Relaxed structures: Fm-3m PbSe(110) on P-43m Cu3TaS4(110)

3 cells of PbSe(110) on 2 of Cu3TaS4(110), with [1-1-2] along [1-10]; the film is strained by +2.4% and +2.4% in the plane and −2.0% along its normal. The learned potential PET-MAD placed the film on the substrate, for up to three pairs of terminations. DFT then relaxed up to 6 Å on each side of the interface, with the rest of the substrate held and the rest of the film rigid, and the same atoms of each slab alone.

The interface (30 Cu, 33 Pb, 40 S, 33 Se and 10 Ta atoms), relaxed in r2SCAN+rVV10:
146
Lattice="0 7.7047 0 -10.8961 0 0 0 0 56" pbc="T T F"
S -6.725 4.212 6.995
S -1.277 4.212 6.995
Cu -7.927 6 7.446
Cu -2.478 6 7.446
Ta -8.155 3.852 8.81
Ta -2.707 3.852 8.81
S -9.53 2.035 8.854
S -4.082 2.035 8.854
Cu -10.88 3.923 8.909
Cu -5.432 3.923 8.909
S -9.494 5.798 8.996
S -4.046 5.798 8.996
S -6.86 3.804 10.726
S -1.412 3.804 10.726
Cu -8.243 1.918 10.771
Cu -2.795 1.918 10.771
Cu -8.118 5.724 10.847
Cu -2.67 5.724 10.847
S -6.843 7.703 10.845
S -1.395 7.703 10.845
Ta -8.172 0 12.725
Cu -5.448 0 12.725
Ta -2.724 0 12.725
Cu 0 0 12.725
S -9.505 1.885 12.725
S -4.057 1.885 12.725
S -9.505 5.819 12.725
S -4.057 5.819 12.725
S -6.839 0 14.611
S -1.391 0 14.611
Cu -8.172 1.926 14.651
Cu -2.724 1.926 14.651
S -6.839 3.852 14.692
S -1.391 3.852 14.692
Cu -8.172 5.779 14.651
Cu -2.724 5.779 14.651
S -9.505 1.967 16.578
S -4.057 1.967 16.578
Ta -8.172 3.852 16.578
Cu -5.448 3.852 16.578
Ta -2.724 3.852 16.578
Cu 0 3.852 16.578
S -9.505 5.738 16.578
S -4.057 5.738 16.578
S -6.839 0 18.544
S -1.391 0 18.544
Cu -8.172 1.926 18.504
Cu -2.724 1.926 18.504
S -6.839 3.852 18.463
S -1.391 3.852 18.463
Cu -8.172 5.779 18.504
Cu -2.724 5.779 18.504
Ta -8.172 0 20.43
Cu -5.448 0 20.43
Ta -2.724 0 20.43
Cu 0 0 20.43
S -9.505 1.885 20.43
S -4.057 1.885 20.43
S -9.505 5.819 20.43
S -4.057 5.819 20.43
S -6.857 0.018 22.327
S -1.367 0.015 22.3
Cu -2.605 1.999 22.293
S -6.953 3.829 22.326
Cu -2.7 5.782 22.329
Cu -8.287 1.906 22.357
S -1.304 3.943 22.431
Cu -8.173 5.806 22.476
Cu -5.389 3.702 23.976
S -3.919 1.97 24.162
S -4.134 5.725 24.159
S -9.623 2.013 24.251
Ta -8.115 3.711 24.33
Ta -2.705 3.893 24.274
Cu -10.834 4.044 24.364
S -9.208 5.737 24.632
S -6.541 3.331 25.961
Cu -2.808 6.117 25.962
S -1.428 4.173 26.164
Cu -7.82 5.209 26.562
Se -2.577 0.386 27.233
Pb -7.818 1.404 27.806
Se -6.12 6.374 27.821
Pb -4.324 4.126 27.858
Pb -0.46 6.39 27.903
Se -9.409 3.777 27.998
Pb -4.07 7.664 29.7
Se -5.893 2.486 29.771
Pb -0.37 2.591 29.884
Se -2.257 5.047 29.876
Pb -7.749 5.166 29.94
Se -9.511 7.695 29.958
Se -2.295 1.164 32.013
Se -9.627 3.654 32.046
Pb -7.764 1.229 32.056
Pb -4.137 3.845 32.099
Se -5.844 6.303 32.122
Pb -0.548 6.468 32.063
Se -5.919 2.49 34.166
Pb -0.471 2.49 34.166
Pb -7.735 5.059 34.166
Se -2.287 5.059 34.166
Se -9.551 7.627 34.166
Pb -4.103 7.627 34.166
Pb -7.735 1.206 36.295
Se -2.287 1.206 36.295
Se -9.551 3.774 36.295
Pb -4.103 3.774 36.295
Se -5.919 6.343 36.295
Pb -0.471 6.343 36.295
Se -5.919 2.49 38.424
Pb -0.471 2.49 38.424
Pb -7.735 5.059 38.424
Se -2.287 5.059 38.424
Se -9.551 7.627 38.424
Pb -4.103 7.627 38.424
Pb -7.735 1.206 40.553
Se -2.287 1.206 40.553
Se -9.551 3.774 40.553
Pb -4.103 3.774 40.553
Se -5.919 6.343 40.553
Pb -0.471 6.343 40.553
Se -5.919 2.49 42.682
Pb -0.471 2.49 42.682
Pb -7.735 5.059 42.682
Se -2.287 5.059 42.682
Se -9.551 7.627 42.682
Pb -4.103 7.627 42.682
Pb -7.66 1.103 44.731
Se -2.363 1.316 44.726
Pb -4.027 3.671 44.731
Se -9.627 3.884 44.726
Pb -0.395 6.24 44.731
Se -5.995 6.452 44.726
Se -5.871 2.42 47.086
Pb -0.438 2.454 47.102
Pb -7.703 5.022 47.102
Se -2.239 4.989 47.086
Se -9.503 7.557 47.086
Pb -4.071 7.591 47.102
Se -2.172 1.049 48.996
Pb -7.833 1.346 48.957
Se -9.436 3.617 48.996
Pb -4.201 3.915 48.957
Se -5.804 6.185 48.996
Pb -0.569 6.483 48.957

The strained slab of Fm-3m PbSe(110) alone (33 Pb and 33 Se atoms), relaxed in r2SCAN+rVV10:
66
Lattice="0 7.7047 0 -10.8961 0 0 0 0 34.56" pbc="T T F"
Se -2.347 1.276 6.713
Se -9.611 3.844 6.713
Se -5.979 6.412 6.713
Pb -7.576 0.967 6.763
Pb -3.943 3.537 6.763
Pb -0.312 6.104 6.762
Pb -0.435 2.426 8.615
Se -5.917 2.475 8.633
Pb -7.7 4.994 8.614
Se -2.285 5.044 8.635
Se -9.551 7.611 8.634
Pb -4.067 7.561 8.614
Pb -7.656 1.081 10.978
Se -2.362 1.302 10.968
Pb -4.024 3.65 10.978
Se -9.626 3.87 10.968
Pb -0.392 6.218 10.978
Se -5.994 6.438 10.968
Se -5.933 2.498 13.025
Pb -0.485 2.498 13.025
Pb -7.749 5.066 13.025
Se -2.301 5.066 13.025
Se -9.565 7.634 13.025
Pb -4.117 7.634 13.025
Pb -7.749 1.214 15.154
Se -2.301 1.214 15.154
Se -9.565 3.782 15.154
Pb -4.117 3.782 15.154
Se -5.933 6.35 15.154
Pb -0.485 6.35 15.154
Se -5.933 2.498 17.284
Pb -0.485 2.498 17.284
Pb -7.749 5.066 17.284
Se -2.301 5.066 17.284
Se -9.565 7.634 17.284
Pb -4.117 7.634 17.284
Pb -7.749 1.214 19.413
Se -2.301 1.214 19.413
Se -9.565 3.782 19.413
Pb -4.117 3.782 19.413
Se -5.933 6.35 19.413
Pb -0.485 6.35 19.413
Se -5.933 2.498 21.542
Pb -0.485 2.498 21.542
Pb -7.749 5.066 21.542
Se -2.301 5.066 21.542
Se -9.565 7.634 21.542
Pb -4.117 7.634 21.542
Pb -7.674 1.111 23.591
Se -2.377 1.324 23.586
Pb -4.042 3.679 23.591
Se -9.641 3.892 23.586
Pb -0.409 6.247 23.591
Se -6.009 6.46 23.586
Se -5.885 2.428 25.946
Se -2.253 4.996 25.946
Se -9.517 7.564 25.946
Pb -0.453 2.462 25.961
Pb -7.717 5.03 25.961
Pb -4.085 7.598 25.961
Pb -7.847 1.354 27.816
Pb -4.215 3.922 27.816
Pb -0.583 6.49 27.816
Se -2.186 1.056 27.856
Se -9.45 3.624 27.856
Se -5.818 6.193 27.856
